Relaxed surfaces of BaLaCuSe3 (Pnma)

Miller indices refer to the conventional cell with roughly a = 11.2 Å, b = 4.3 Å, c = 14.0 Å. A slab's termination, or an adsorbate's site, needn't be the most stable one. Unless it was free, the lattice is the bulk crystal's, which may come from another functional.

A (101) slab (8 Ba, 8 Cu, 8 La and 24 Se atoms), relaxed in r2SCAN+rVV10 with the first 26 atoms held:
48
Lattice="4.2749 0 0 0 17.7781 0 0 0 33.9948" pbc="T T F"
Cu 1.069 13.774 12.465
Cu 3.206 4.004 12.827
Se 1.069 16.112 13.231
Se 3.206 12.653 13.293
Se 3.206 7.977 14.158
Ba 1.069 10.491 14.507
Ba 1.069 1.495 14.593
La 1.069 5.958 14.846
La 3.206 15.027 15.067
Se 3.206 3.937 15.279
Se 3.206 17.645 16.463
Cu 3.206 8.25 16.603
Se 3.206 10.665 17.037
Se 1.069 14.192 16.958
Cu 1.069 16.606 17.392
Se 1.069 7.212 17.532
Se 1.069 3.141 18.716
La 1.069 9.829 18.928
La 3.206 1.12 19.149
Ba 3.206 5.583 19.402
Ba 3.206 14.365 19.488
Se 1.069 16.879 19.836
Se 1.069 12.203 20.702
Se 3.206 8.744 20.764
Cu 1.069 3.074 21.168
Cu 3.206 11.082 21.529
Cu 3.206 1.466 8.382
Se 3.206 3.922 8.605
Se 1.069 0.275 8.651
Se 1.069 13.802 10.025
La 1.069 2.811 10.196
La 3.206 11.832 10.546
Ba 3.206 16.5 10.575
Se 1.069 9.714 10.8
Ba 3.206 7.154 10.854
Se 1.069 5.175 12.039
Se 3.206 1.673 12.142
Se 1.069 5.405 21.852
Se 3.206 1.903 21.956
Ba 1.069 17.702 23.141
Se 3.206 15.142 23.195
Ba 1.069 8.356 23.419
La 1.069 13.024 23.448
La 3.206 4.266 23.799
Se 3.206 11.054 23.97
Se 3.206 6.803 25.344
Se 1.069 3.156 25.389
Cu 1.069 5.612 25.613

A (012) slab (12 Ba, 12 Cu, 12 La and 36 Se atoms), relaxed in r2SCAN+rVV10:
72
Lattice="11.2175 0 0 0 16.2274 0 0 0 28.0365" pbc="T T F"
Cu 2.575 14.134 8.48
Se 0.448 15.21 8.528
Se 4.534 15.437 8.665
Se 2.685 11.781 9
Ba 8.896 0.179 9.483
La 11.08 12.548 9.493
Ba 3.198 8.703 9.727
La 5.371 12.928 9.652
Se 8.293 13.416 10.061
Se 5.073 6.126 10.344
Se 10.147 9.836 10.252
Cu 2.971 5.075 10.374
Se 6.145 10.079 10.428
Se 1.076 6.429 10.568
Se 2.828 2.763 10.843
Ba 8.009 7.541 11.114
Cu 8.259 11.142 11.114
Ba 2.437 15.848 11.158
La 5.647 3.419 11.306
Cu 2.644 12.002 11.502
La 0.208 3.869 11.578
Se 8.479 4.236 11.608
Se 6.679 0.665 11.909
Se 10.623 0.927 12.083
Se 0.589 13.139 12.255
Se 4.492 13.38 12.379
Se 2.737 9.729 12.709
Cu 8.533 2.001 12.777
La 11.057 10.295 13.007
Ba 8.755 14.459 13.108
Cu 2.925 2.797 13.344
Ba 3.152 6.568 13.281
La 5.482 10.716 13.264
Se 10.109 7.551 13.74
Se 8.353 11.256 13.678
Se 6.224 7.824 13.941
Se 4.994 3.899 14.096
Se 1.109 4.172 14.297
Se 2.865 0.467 14.359
Cu 8.293 8.925 14.692
La 5.735 1.007 14.773
Ba 8.065 5.155 14.756
Ba 2.463 13.491 14.928
La 0.16 1.428 15.03
Se 8.48 1.994 15.327
Cu 2.685 9.722 15.26
Se 6.725 14.57 15.658
Se 10.628 14.811 15.782
Se 0.595 10.796 15.953
Se 4.538 11.058 16.128
Se 2.738 7.486 16.429
La 11.009 7.853 16.458
Cu 8.574 15.948 16.534
La 5.571 8.304 16.731
Cu 2.958 0.581 16.922
Ba 3.208 4.182 16.923
Ba 8.78 12.103 16.879
Se 8.389 8.96 17.193
Se 10.141 5.294 17.468
Se 5.072 1.644 17.609
Se 6.144 5.597 17.692
Cu 8.246 6.648 17.662
Se 1.07 1.887 17.785
Se 2.925 14.534 17.975
Ba 8.019 3.019 18.31
La 5.847 15.022 18.385
La 0.137 15.402 18.543
Ba 2.322 11.543 18.554
Se 8.533 16.169 19.036
Se 6.684 12.513 19.372
Se 10.77 12.74 19.508
Cu 8.642 13.817 19.557

A (001) slab (4 Ba, 4 Cu, 4 La and 12 Se atoms), relaxed in r2SCAN+rVV10:
24
Lattice="4.2749 0 0 0 11.2175 0 0 0 29.7295" pbc="T T F"
Ba 3.206 8.686 8.441
Se 1.069 6.584 9.357
Se 1.069 10.622 9.608
Se 3.206 2.85 10.479
Cu 1.069 8.531 10.951
La 3.206 5.57 11.293
La 3.206 0.245 11.648
Cu 1.069 2.915 11.869
Se 3.206 8.466 12.246
Se 1.069 4.981 13.28
Se 1.069 1.049 13.517
Ba 1.069 8.117 14.734
Ba 3.206 3.101 14.995
Se 3.206 10.169 16.212
Se 3.206 6.237 16.449
Se 1.069 2.752 17.484
Cu 3.206 8.302 17.861
La 1.069 10.972 18.082
La 1.069 5.647 18.436
Cu 3.206 2.687 18.778
Se 1.069 8.367 19.251
Se 3.206 0.595 20.122
Se 3.206 4.634 20.373
Ba 1.069 2.531 21.288
